Relaxed structures: P4/mmm FePt(001) on Pnma Sr2Sn(001)

6 cells of FePt(001) on 1 of Sr2Sn(001), with [100] along [010]; the film is strained by +2.5% and −1.9% in the plane and −0.3% along its normal. The learned potential PET-MAD placed the film on the substrate, for up to three pairs of terminations. DFT then relaxed up to 6 Å on each side of the interface, with the rest of the substrate held and the rest of the film rigid, and the same atoms of each slab alone.

The interface (24 Fe, 24 Pt, 10 Sn and 20 Sr atoms), relaxed in r2SCAN+rVV10:
78
Lattice="5.3505 0 0 0 8.3881 0 0 0 51.84" pbc="T T F"
Sr 4.013 3.938 6.777
Sn 1.337 2.15 7.518
Sr 1.33 7.216 7.491
Sr 4.01 1.193 9.191
Sn 4.008 6.256 9.409
Sr 1.336 4.05 10.264
Sr 1.338 8.209 11.63
Sn 4.013 2.107 12.377
Sr 4.013 5.503 12.711
Sr 1.338 2.885 14.197
Sn 1.338 6.281 14.531
Sr 4.013 0.179 15.278
Sr 4.013 4.373 16.668
Sn 1.338 2.087 17.415
Sr 1.338 7.079 17.75
Sr 4.013 1.309 19.236
Sn 4.013 6.301 19.57
Sr 1.338 4.015 20.317
Sr 1.338 8.209 21.707
Sn 4.013 2.107 22.454
Sr 4.013 5.503 22.789
Sr 1.338 2.885 24.275
Sn 1.338 6.281 24.609
Sr 4.013 0.179 25.356
Sr 4.011 4.298 26.643
Sn 1.337 1.889 27.302
Sr 1.334 7.158 28.214
Sr 4.01 1.188 29.645
Sr 1.339 3.76 29.915
Sn 4.009 6.185 30.075
Pt 0.015 7.824 31.897
Pt 2.656 7.825 31.9
Pt 0 2.209 32.214
Pt 2.672 2.21 32.22
Pt 2.679 5.048 32.178
Pt 5.343 5.047 32.173
Fe 1.334 0.682 33.84
Fe 4.013 0.669 33.83
Fe 1.333 3.672 33.917
Fe 4.014 3.662 33.902
Fe 1.333 6.527 33.852
Fe 4.013 6.558 33.874
Pt 2.673 2.22 35.671
Pt 5.348 2.219 35.674
Pt 2.675 5.046 35.709
Pt 5.347 5.046 35.712
Pt 2.672 7.828 35.751
Pt 5.349 7.828 35.753
Fe 1.336 0.838 37.55
Fe 4.011 0.838 37.55
Fe 1.336 3.634 37.55
Fe 4.011 3.634 37.55
Fe 1.336 6.43 37.55
Fe 4.011 6.43 37.55
Pt 2.673 2.236 39.398
Pt 5.348 2.236 39.398
Pt 2.673 5.032 39.398
Pt 5.348 5.032 39.398
Pt 2.673 7.828 39.398
Pt 5.348 7.828 39.398
Fe 1.336 0.838 41.247
Fe 4.011 0.838 41.247
Fe 1.336 3.634 41.247
Fe 4.011 3.634 41.247
Fe 1.336 6.43 41.247
Fe 4.011 6.43 41.247
Pt 2.673 2.236 43.095
Pt 5.348 2.236 43.095
Pt 2.673 5.032 43.095
Pt 5.348 5.032 43.095
Pt 2.673 7.828 43.095
Pt 5.348 7.828 43.095
Fe 1.336 0.838 44.943
Fe 4.011 0.838 44.943
Fe 1.336 3.634 44.943
Fe 4.011 3.634 44.943
Fe 1.336 6.43 44.943
Fe 4.011 6.43 44.943

The strained slab of P4/mmm FePt(001) alone (24 Fe and 24 Pt atoms), relaxed in r2SCAN+rVV10:
48
Lattice="5.3505 0 0 0 8.3881 0 0 0 26.88" pbc="T T F"
Pt 2.669 2.269 7.05
Pt 5.344 2.269 7.05
Pt 2.669 5.065 7.05
Pt 5.344 5.065 7.05
Pt 2.669 7.861 7.05
Pt 5.344 7.861 7.05
Fe 1.331 0.871 8.813
Fe 4.006 0.871 8.813
Fe 1.331 3.667 8.813
Fe 4.006 3.667 8.813
Fe 1.331 6.463 8.813
Fe 4.006 6.463 8.813
Pt 2.669 2.269 10.684
Pt 5.344 2.269 10.684
Pt 2.669 5.065 10.684
Pt 5.344 5.065 10.684
Pt 2.669 7.861 10.684
Pt 5.344 7.861 10.684
Fe 1.331 0.871 12.516
Fe 4.007 0.871 12.516
Fe 1.331 3.667 12.516
Fe 4.007 3.667 12.516
Fe 1.331 6.463 12.516
Fe 4.007 6.463 12.516
Pt 2.669 2.269 14.364
Pt 5.344 2.269 14.364
Pt 2.669 5.065 14.364
Pt 5.344 5.065 14.364
Pt 2.669 7.861 14.364
Pt 5.344 7.861 14.364
Fe 1.331 0.871 16.212
Fe 4.007 0.871 16.212
Fe 1.331 3.667 16.212
Fe 4.007 3.667 16.212
Fe 1.331 6.463 16.212
Fe 4.007 6.463 16.212
Pt 2.669 2.269 18.061
Pt 5.344 2.269 18.061
Pt 2.669 5.065 18.061
Pt 5.344 5.065 18.061
Pt 2.669 7.861 18.061
Pt 5.344 7.861 18.061
Fe 1.331 0.871 19.909
Fe 4.007 0.871 19.909
Fe 1.331 3.667 19.909
Fe 4.007 3.667 19.909
Fe 1.331 6.463 19.909
Fe 4.007 6.463 19.909

The interface (24 Fe, 24 Pt, 10 Sn and 20 Sr atoms), relaxed in r2SCAN+rVV10:
78
Lattice="5.3505 0 0 0 8.3881 0 0 0 51.84" pbc="T T F"
Sr 4.013 3.938 6.733
Sr 1.33 7.216 7.447
Sn 1.337 2.15 7.474
Sr 4.01 1.193 9.147
Sn 4.008 6.256 9.364
Sr 1.336 4.05 10.219
Sr 1.338 8.209 11.585
Sn 4.013 2.107 12.332
Sr 4.013 5.503 12.667
Sr 1.338 2.885 14.153
Sn 1.338 6.281 14.487
Sr 4.013 0.179 15.234
Sr 4.013 4.373 16.624
Sn 1.338 2.087 17.371
Sr 1.338 7.079 17.706
Sr 4.013 1.309 19.192
Sn 4.013 6.301 19.526
Sr 1.338 4.015 20.273
Sr 1.338 8.209 21.663
Sn 4.013 2.107 22.41
Sr 4.013 5.503 22.744
Sr 1.338 2.885 24.23
Sn 1.338 6.281 24.565
Sr 4.013 0.179 25.312
Sr 4.014 4.343 26.615
Sn 1.339 1.924 27.292
Sr 1.338 7.118 28.03
Sr 4.015 1.113 29.479
Sr 1.34 3.89 29.829
Sn 4.014 6.099 30.141
Fe 0.047 7.669 32.138
Fe 2.635 7.68 32.136
Fe 0.003 1.952 32.291
Fe 2.681 1.965 32.292
Fe 2.815 4.602 32.331
Fe 5.217 4.598 32.331
Pt 1.341 6.135 33.88
Pt 4.016 6.181 33.976
Pt 1.341 0.523 34.053
Pt 4.016 0.532 34.064
Pt 1.34 3.335 34.142
Pt 4.016 3.322 34.214
Fe 0.014 1.879 35.934
Fe 2.667 1.879 35.934
Fe 0.016 4.849 35.889
Fe 2.665 4.848 35.89
Fe 0.012 7.476 35.881
Fe 2.669 7.475 35.882
Pt 1.34 0.537 37.745
Pt 4.016 0.537 37.745
Pt 1.34 3.333 37.745
Pt 4.016 3.333 37.745
Pt 1.34 6.129 37.745
Pt 4.016 6.129 37.745
Fe 0.003 1.935 39.593
Fe 2.678 1.935 39.593
Fe 0.003 4.731 39.593
Fe 2.678 4.731 39.593
Fe 0.003 7.527 39.593
Fe 2.678 7.527 39.593
Pt 1.34 0.537 41.441
Pt 4.016 0.537 41.441
Pt 1.34 3.333 41.441
Pt 4.016 3.333 41.441
Pt 1.34 6.129 41.441
Pt 4.016 6.129 41.441
Fe 0.003 1.935 43.289
Fe 2.678 1.935 43.289
Fe 0.003 4.731 43.289
Fe 2.678 4.731 43.289
Fe 0.003 7.527 43.289
Fe 2.678 7.527 43.289
Pt 1.34 0.537 45.138
Pt 4.016 0.537 45.138
Pt 1.34 3.333 45.138
Pt 4.016 3.333 45.138
Pt 1.34 6.129 45.138
Pt 4.016 6.129 45.138

The strained slab of P4/mmm FePt(001) alone (24 Fe and 24 Pt atoms), relaxed in r2SCAN+rVV10:
48
Lattice="5.3505 0 0 0 8.3881 0 0 0 26.88" pbc="T T F"
Fe 2.716 4.97 7.04
Fe 5.319 4.995 7.04
Fe 2.766 2.394 7.064
Fe 5.269 2.396 7.058
Fe 2.767 7.574 7.06
Fe 5.285 7.583 7.067
Pt 1.346 0.794 8.601
Pt 4.021 0.791 8.676
Pt 1.343 3.599 8.879
Pt 4.019 3.607 8.942
Pt 1.345 6.372 8.88
Pt 4.02 6.365 8.94
Fe 0.018 2.079 10.649
Fe 0.018 7.89 10.649
Fe 2.672 7.894 10.649
Fe 2.672 2.08 10.65
Fe 0.021 4.986 10.733
Fe 2.668 4.983 10.734
Pt 1.345 0.791 12.516
Pt 4.02 0.791 12.516
Pt 1.345 3.587 12.516
Pt 4.02 3.587 12.516
Pt 1.345 6.383 12.516
Pt 4.02 6.383 12.516
Fe 0.007 2.189 14.364
Fe 2.682 2.189 14.364
Fe 0.007 4.985 14.364
Fe 2.682 4.985 14.364
Fe 0.007 7.781 14.364
Fe 2.682 7.781 14.364
Pt 1.345 0.791 16.212
Pt 4.02 0.791 16.212
Pt 1.345 3.587 16.212
Pt 4.02 3.587 16.212
Pt 1.345 6.383 16.212
Pt 4.02 6.383 16.212
Fe 0.007 2.189 18.061
Fe 2.682 2.189 18.061
Fe 0.007 4.985 18.061
Fe 2.682 4.985 18.061
Fe 0.007 7.781 18.061
Fe 2.682 7.781 18.061
Pt 1.345 0.791 19.909
Pt 4.02 0.791 19.909
Pt 1.345 3.587 19.909
Pt 4.02 3.587 19.909
Pt 1.345 6.383 19.909
Pt 4.02 6.383 19.909
